Relaxed structures: Si0.875Sn0.125/Si0.375Ge0.625 on Si(001)

Each layer is strained to the substrate's lattice, and an alloy is one quasirandom cell.

A superlattice of the two layers (Ge28Si63Sn5), relaxed in r2SCAN:
96
Lattice="7.682 0 0 0 7.682 0 0 0 33.9729" pbc="T T T"
Si 3.87 3.865 0.729
Si 7.656 3.877 0.705
Si 7.676 7.633 0.741
Si 3.853 7.648 0.763
Si 1.907 3.869 2.023
Si 5.779 3.867 2.124
Si 1.909 7.641 2.098
Si 5.78 7.641 2.133
Si 1.811 1.948 3.33
Si 5.878 1.915 3.439
Si 1.935 5.716 3.483
Si 5.754 5.752 3.557
Si 0.061 1.942 4.855
Sn 3.791 1.939 4.872
Si 0.035 5.73 4.862
Si 3.812 5.717 4.93
Si 0.147 7.667 6.165
Si 0.039 3.85 6.282
Si 3.685 7.571 6.325
Si 3.825 3.922 6.442
Sn 5.803 0.063 7.654
Si 5.816 3.797 7.668
Si 1.884 3.877 7.776
Si 1.864 7.636 7.766
Si 1.81 1.917 9.075
Si 5.894 2.049 9.175
Si 1.891 5.758 9.226
Sn 5.758 5.662 9.353
Sn 3.823 1.947 10.622
Si 0.04 1.954 10.62
Si 0.141 5.753 10.746
Si 3.677 5.748 10.77
Si 0.027 0.015 12.019
Si 0.06 3.846 12.069
Si 3.782 3.927 12.21
Si 3.811 7.608 12.162
Si 5.804 3.883 13.432
Si 5.804 7.65 13.424
Si 1.872 -0.001 13.486
Si 1.874 3.853 13.555
Si 5.874 1.923 14.733
Si 1.799 1.905 14.828
Si 1.888 5.787 14.911
Si 5.793 5.77 14.86
Si 3.858 5.779 16.24
Sn 3.861 1.911 16.262
Si 7.654 1.913 16.26
Si 7.662 5.777 16.282
Si 7.667 3.849 17.619
Si 7.642 -0.001 17.659
Si 3.848 3.97 17.705
Si 3.876 7.559 17.748
Ge 1.898 3.898 19.056
Ge 5.777 3.851 19.078
Ge 1.899 7.63 19.077
Si 5.778 7.673 19.095
Ge 1.922 1.931 20.472
Si 5.758 1.901 20.453
Si 1.912 5.754 20.543
Ge 5.772 5.785 20.546
Ge 3.874 1.924 21.895
Ge 7.648 1.924 21.902
Si 3.815 5.758 21.91
Ge 0.032 5.756 21.983
Ge 3.834 7.66 23.333
Ge 0.008 0.02 23.394
Ge 7.658 3.819 23.416
Ge 3.865 3.863 23.355
Ge 1.94 0.034 24.837
Ge 1.939 3.807 24.837
Si 5.744 3.843 24.81
Ge 5.744 7.678 24.81
Ge 5.727 1.948 26.243
Ge 5.734 5.732 26.244
Si 1.954 1.918 26.273
Ge 1.949 5.764 26.274
Ge 0.024 1.921 27.673
Si 3.82 1.921 27.672
Si 3.853 5.758 27.696
Ge 7.671 5.759 27.7
Si 3.865 0.008 29.04
Si 3.837 3.83 29.035
Si 7.66 0.003 29.095
Si 0.008 3.836 29.09
Si 5.745 0.03 30.447
Ge 5.747 3.801 30.459
Ge 1.939 3.864 30.478
Ge 1.938 7.654 30.461
Ge 1.926 1.912 31.911
Si 5.757 1.884 31.873
Si 1.964 5.764 31.907
Ge 5.715 5.791 31.851
Ge 3.883 1.904 33.334
Ge 7.642 1.903 33.331
Ge 0.006 5.768 33.251
Si 3.836 5.768 33.321
